Relaxed structures: ScCrB4

In ScCrB4, every Sc atom was replaced by Y, La or Lu. Each began in the structure of ScCrB4, and the atoms and the lattice relaxed within its symmetry.

ScCrB4 (Cmmm), relaxed in PBEsol (VASP):
{"group": "Cmmm", "cell": {"a": 7.084, "b": 9.085, "c": 3.261}, "sites": [["B", "4h", 0.1235, 0, 0.5], ["B", "4j", 0, 0.406, 0.5], ["B", "8q", 0.227, 0.3423, 0.5], ["Cr", "4g", 0.1636, 0.5, 0], ["Sc", "4i", 0, 0.1988, 0]]}

ScCrB4 (Cmmm), relaxed in OFR2 (VASP):
{"group": "Cmmm", "cell": {"a": 7.101, "b": 9.12, "c": 3.293}, "sites": [["B", "4h", 0.1237, 0, 0.5], ["B", "4j", 0, 0.4058, 0.5], ["B", "8q", 0.2268, 0.3421, 0.5], ["Cr", "4g", 0.1624, 0.5, 0], ["Sc", "4i", 0, 0.1995, 0]]}

YCrB4 (Cmmm), relaxed in PBEsol (VASP):
{"group": "Cmmm", "cell": {"a": 7.222, "b": 9.305, "c": 3.398}, "sites": [["B", "4h", 0.1289, 0, 0.5], ["B", "4j", 0, 0.4088, 0.5], ["B", "8q", 0.224, 0.3441, 0.5], ["Cr", "4g", 0.1598, 0.5, 0], ["Y", "4i", 0, 0.1982, 0]]}

YCrB4 (Cmmm), relaxed in OFR2 (VASP):
{"group": "Cmmm", "cell": {"a": 7.242, "b": 9.341, "c": 3.43}, "sites": [["B", "4h", 0.1293, 0, 0.5], ["B", "4j", 0, 0.4085, 0.5], ["B", "8q", 0.2238, 0.344, 0.5], ["Cr", "4g", 0.1582, 0.5, 0], ["Y", "4i", 0, 0.1986, 0]]}

LaCrB4 (Cmmm), relaxed in PBEsol (VASP):
{"group": "Cmmm", "cell": {"a": 7.499, "b": 9.552, "c": 3.547}, "sites": [["B", "4h", 0.1481, 0, 0.5], ["B", "4j", 0, 0.4105, 0.5], ["B", "8q", 0.2185, 0.3467, 0.5], ["Cr", "4g", 0.1527, 0.5, 0], ["La", "4i", 0, 0.1947, 0]]}

LaCrB4 (Cmmm), relaxed in OFR2 (VASP):
{"group": "Cmmm", "cell": {"a": 7.573, "b": 9.564, "c": 3.575}, "sites": [["B", "4h", 0.1544, 0, 0.5], ["B", "4j", 0, 0.4095, 0.5], ["B", "8q", 0.2172, 0.3457, 0.5], ["Cr", "4g", 0.1497, 0.5, 0], ["La", "4i", 0, 0.1936, 0]]}

LuCrB4 (Cmmm), relaxed in PBEsol (VASP):
{"group": "Cmmm", "cell": {"a": 7.155, "b": 9.206, "c": 3.335}, "sites": [["B", "4h", 0.1262, 0, 0.5], ["B", "4j", 0, 0.4077, 0.5], ["B", "8q", 0.2253, 0.3431, 0.5], ["Cr", "4g", 0.1617, 0.5, 0], ["Lu", "4i", 0, 0.1983, 0]]}

LuCrB4 (Cmmm), relaxed in OFR2 (VASP):
{"group": "Cmmm", "cell": {"a": 7.171, "b": 9.237, "c": 3.364}, "sites": [["B", "4h", 0.1263, 0, 0.5], ["B", "4j", 0, 0.4074, 0.5], ["B", "8q", 0.2252, 0.3429, 0.5], ["Cr", "4g", 0.1605, 0.5, 0], ["Lu", "4i", 0, 0.1987, 0]]}

LuCrB4 (Cmmm), held on the lattice of ScCrB4, relaxed in r2SCAN (VASP):
{"group": "Cmmm", "cell": {"a": 7.097, "b": 9.118, "c": 3.307}, "sites": [["B", "4h", 0.1262, 0, 0.5], ["B", "4j", 0, 0.4073, 0.5], ["B", "8q", 0.2252, 0.3428, 0.5], ["Cr", "4g", 0.1615, 0.5, 0], ["Lu", "4i", 0, 0.1985, 0]]}

LuCrB4 (Cmmm), held on the lattice of ScCrB4, relaxed in PBEsol (VASP):
{"group": "Cmmm", "cell": {"a": 7.084, "b": 9.085, "c": 3.261}, "sites": [["B", "4h", 0.1254, 0, 0.5], ["B", "4j", 0, 0.4072, 0.5], ["B", "8q", 0.2257, 0.3429, 0.5], ["Cr", "4g", 0.1629, 0.5, 0], ["Lu", "4i", 0, 0.198, 0]]}

LuCrB4 (Cmmm), held on the lattice of ScCrB4, relaxed in OFR2 (VASP):
{"group": "Cmmm", "cell": {"a": 7.101, "b": 9.12, "c": 3.293}, "sites": [["B", "4h", 0.1256, 0, 0.5], ["B", "4j", 0, 0.407, 0.5], ["B", "8q", 0.2256, 0.3427, 0.5], ["Cr", "4g", 0.1618, 0.5, 0], ["Lu", "4i", 0, 0.1984, 0]]}
